Relaxed structures from a DFT study of the aqueous equilibrium [TeO(HO2)(OH)4]⁻ ⇌ [TeO2(HO2)(OH)3]²⁻ + H⁺; ligand, in any protonation state: peroxide

They can include metastable forms and fragments. Learned potentials proposed many of the starting structures.

A dissolved species (5 H, 7 O and 1 Te atoms, charge -1, singlet), relaxed in B3LYP-D4 in a continuum of water:
13
pbc="F F F"
Te 0.649 0.186 -0.292
O -0.288 -1.526 -1.039
O -1.458 -1.888 -0.299
O 0.022 1.185 -1.915
O -1.095 0.688 0.577
O 2.232 -0.283 -1.125
O 1.097 -0.859 1.364
O 1.368 1.857 0.505
H 0.668 2.309 1.008
H -0.873 1.526 -1.744
H 0.469 -0.623 2.069
H -1.109 -2.48 0.395
H -1.682 -0.092 0.494

A dissolved species (3 H, 6 O and 1 Te atoms, charge -1, singlet), relaxed in B3LYP-D4 in a continuum of water:
10
pbc="F F F"
Te -0.475 -0.563 0.157
O 0.077 2.294 -0.331
O -1.053 1.41 -0.289
O 1.068 -0.211 -1.024
O 0.142 -2.458 0.123
O -2.129 -1.069 -0.47
O -0.058 -0.198 1.913
H 0.209 2.545 0.603
H 1.067 -2.513 0.421
H 1.152 0.763 -1.104

A dissolved species (5 H, 7 O and 1 Te atoms, charge -1, singlet), relaxed in B3LYP-D4 in a continuum of water:
13
pbc="F F F"
Te 0.348 -0.398 -0.117
O -1.083 0.728 0.903
O -0.87 2.127 0.752
O -1.235 -1.631 -0.192
O 1.608 1.137 0.047
O 1.581 -1.518 -0.926
O -0.323 0.498 -1.788
O 0.767 -0.993 1.758
H -1.347 2.341 -0.072
H -0.895 -2.539 -0.287
H 1.098 1.92 0.334
H -1.104 0.008 -2.1
H 1.453 -1.681 1.689

A dissolved species (5 H, 7 O and 1 Te atoms, charge -1, singlet), relaxed in B3LYP-D4 in a continuum of water:
13
pbc="F F F"
Te -0.089 0.13 0.028
O 2.372 -0.541 -1.37
O 1.705 -0.877 -0.124
O -0.201 -0.817 1.772
O -1.895 0.932 0.239
O 0.273 1.026 -1.569
O 0.729 1.512 1.212
O -0.908 -1.5 -0.81
H -0.611 -1.686 1.611
H -2.257 0.7 1.113
H 1.757 0.155 -1.748
H 0.967 2.272 0.652
H -1.842 -1.306 -1.005

A dissolved species (5 H, 7 O and 1 Te atoms, charge -1, singlet), relaxed in B3LYP-D4 in a continuum of water:
13
pbc="F F F"
Te 0.159 0.038 0
O -1.524 -1.519 1.795
O -1.574 -0.257 1.078
O -0.796 -0.888 -1.502
O 0.9 -1.499 0.758
O 0.925 1.181 1.442
O -0.757 1.712 -0.561
O 1.637 0.51 -1.244
H -0.172 -0.999 -2.241
H -0.585 -1.818 1.617
H 0.708 2.114 1.271
H -1.308 1.516 -1.34
H 2.386 -0.089 -1.073

A dissolved species with 12 outer waters (29 H, 19 O and 1 Te atoms, charge -1, singlet), relaxed in B3LYP-D4 in a continuum of water:
49
pbc="F F F"
Te -0.196 -0.12 -0.871
O -0.501 -2.159 -1.136
O -0.861 -2.847 0.061
O -1.855 0.238 -1.878
O -1.267 -0.275 0.851
O 0.85 -0.08 -2.42
O 1.438 -0.521 0.231
O 0.001 1.792 -0.48
H -0.873 2.252 -0.28
H -2.668 -0.155 -1.451
H 1.304 -0.224 1.165
H 0.031 -3.134 0.42
H -1.395 -1.235 1.007
O 2.651 -4.265 -1.736
H 2.362 -3.941 -0.859
H 2.417 -3.534 -2.354
O -3.575 1.077 1.242
H -2.725 0.572 1.19
H -3.856 1.027 2.168
O -4.191 -0.69 -0.869
H -4.209 -0.13 -0.066
H -4.037 -1.609 -0.545
O -3.619 -3.284 -0.094
H -3.967 -3.543 0.773
H -2.646 -3.25 0.024
O 0.738 0.402 2.793
H -0.131 0.28 2.36
H 1.023 1.304 2.517
O 1.677 -3.18 0.686
H 1.985 -3.353 1.588
H 1.733 -2.198 0.555
O -0.527 4.568 2.076
H -0.783 4.459 3.005
H 0.285 4.019 1.969
O 1.488 2.763 1.548
H 0.971 2.389 0.791
H 2.419 2.708 1.225
O 1.982 -2.227 -3.51
H 1.537 -1.453 -3.061
H 2.78 -1.854 -3.912
O -2.119 3.226 0.223
H -1.658 3.719 0.942
H -2.72 2.591 0.673
O 3.924 2.363 0.302
H 3.636 1.929 -0.541
H 4.475 1.702 0.747
O 3.182 1.224 -2.092
H 3.185 1.9 -2.786
H 2.304 0.758 -2.191

A dissolved species (4 H, 7 O and 1 Te atoms, charge -2, singlet), relaxed in B3LYP-D4 in a continuum of water:
12
pbc="F F F"
Te -0.249 -0.238 -0.209
O -0.014 2.076 1.621
O -1.068 1.319 0.957
O -0.288 -1.47 1.415
O -0.169 1.014 -1.816
O -2 -0.684 -0.678
O 1.453 0.353 0.368
O 0.507 -1.735 -1.334
H 0.799 1.579 1.29
H -1.146 -1.927 1.411
H 0.703 1.445 -1.801
H 1.473 -1.731 -1.225

A dissolved species (2 H, 6 O and 1 Te atoms, charge -2, singlet), relaxed in B3LYP-D4 in a continuum of water:
9
pbc="F F F"
Te -0.334 0.226 0.322
O 2.37 0.163 -0.874
O 1.562 1.11 -0.12
O 0.325 -0.664 1.813
O -0.144 -0.662 -1.313
O -2.243 -0.432 0.572
O -0.943 1.967 0.506
H -2.256 -1.4 0.484
H 1.664 -0.307 -1.388

A dissolved species (4 H, 7 O and 1 Te atoms, charge -2, singlet), relaxed in B3LYP-D4 in a continuum of water:
12
pbc="F F F"
Te -0.172 0.11 0.056
O 2.163 -1.338 -1.04
O 1.537 -1.112 0.257
O -1.795 1.282 -0.209
O -1.318 -1.548 -0.245
O -0.361 -0.024 1.917
O 0.173 0.133 -1.795
O 0.999 1.769 0.228
H 1.533 -0.82 -1.633
H -2.206 1.421 0.661
H -1.615 -1.854 0.629
H 1.062 1.981 1.174

A dissolved species (2 H, 6 O and 1 Te atoms, charge -2, singlet), relaxed in B3LYP-D4 in a continuum of water:
9
pbc="F F F"
Te -0.058 -0.375 -0.113
O 1.666 0.892 -0.076
O 1.365 2.091 0.69
O 0.37 -1.157 1.516
O -1.048 1.207 -0.084
O -1.802 -1.403 -0.327
O 0.692 -1.115 -1.641
H 0.405 2.208 0.472
H -1.591 -2.346 -0.438

A dissolved species (4 H, 7 O and 1 Te atoms, charge -2, singlet), relaxed in B3LYP-D4 in a continuum of water:
12
pbc="F F F"
Te 0.298 0.136 0.155
O -0.157 -1.689 -0.838
O -1.194 -1.494 -1.829
O 0.553 1.029 -1.471
O -1.725 0.494 -0.025
O 0.646 1.885 1.117
O 2.242 -0.458 0.206
O 0.04 -0.752 1.789
H -1.812 -0.887 -1.357
H -2.143 0.154 0.785
H 0.585 1.704 2.071
H 2.667 -0.122 -0.602

A dissolved species (4 H, 7 O and 1 Te atoms, charge -2, singlet), relaxed in B3LYP-D4 in a continuum of water:
12
pbc="F F F"
Te 0.01 -0.344 0.205
O 0.343 1.434 -0.76
O -0.685 1.567 -1.771
O -0.352 -1.929 1.103
O -0.22 -1.103 -1.645
O 0.415 0.736 1.873
O 1.993 -0.693 -0.026
O -1.919 0.257 0.223
H -0.461 -0.293 -2.159
H 0.394 0.122 2.627
H 2.408 -0.662 0.853
H -1.926 0.906 -0.525

A dissolved species (4 H, 7 O and 1 Te atoms, charge -2, singlet), relaxed in B3LYP-D4 in a continuum of water:
12
pbc="F F F"
Te -0.138 -0.575 0.055
O 0.08 1.012 -1.344
O 0.731 2.182 -0.798
O -0.477 -1.764 1.463
O 1.502 0.319 0.928
O -1.19 0.884 1.003
O -1.865 -0.896 -0.962
O 0.893 -1.651 -1.09
H 1.334 1.779 -0.125
H 2.277 -0.195 0.641
H -1.466 0.493 1.85
H -1.68 -1.589 -1.619

A dissolved species with 12 outer waters (28 H, 19 O and 1 Te atoms, charge -2, singlet), relaxed in B3LYP-D4 in a continuum of water:
48
pbc="F F F"
Te 0.114 -0.165 0.677
O 2.568 -1.804 0.52
O 1.687 -1.253 1.535
O -1.382 0.893 -0.149
O -0.937 -1.893 0.369
O -0.528 -0.049 2.446
O 0.97 -0.479 -0.983
O 1.104 1.561 0.811
H 2.16 -1.403 -0.312
H -2.092 0.285 -0.483
H -1.385 -2.143 1.21
H 0.952 2.022 1.677
O 4.895 -0.43 1.007
H 4.094 -0.976 0.809
H 5.573 -0.752 0.393
O -1.711 2.153 3.379
H -2.125 2.57 2.591
H -1.325 1.308 3.014
O -0.283 -4.091 -1.1
H -0.51 -3.325 -0.515
H -1.111 -4.585 -1.197
O -1.083 1.812 -2.813
H -1.389 0.983 -3.237
H -1.076 1.583 -1.86
O 3.751 1.992 0.201
H 2.815 1.826 0.465
H 4.226 1.179 0.487
O -1.944 -0.738 -3.693
H -1.136 -1.3 -3.522
H -2.304 -1.03 -4.544
O 2.673 1.168 -2.305
H 3.189 1.536 -1.558
H 2.005 0.603 -1.84
O 0.258 -2.075 -2.98
H 0.502 -1.46 -2.232
H 0.036 -2.904 -2.504
O -3.087 -1.028 -1.176
H -2.402 -1.567 -0.724
H -2.784 -0.974 -2.111
O -2.548 3.127 0.894
H -3.492 3.05 0.687
H -2.133 2.325 0.49
O 0.846 3.043 3.119
H 0.874 3.978 2.866
H -0.109 2.853 3.307
O -2 -2.183 2.978
H -1.487 -1.327 2.902
H -2.932 -1.917 3.004
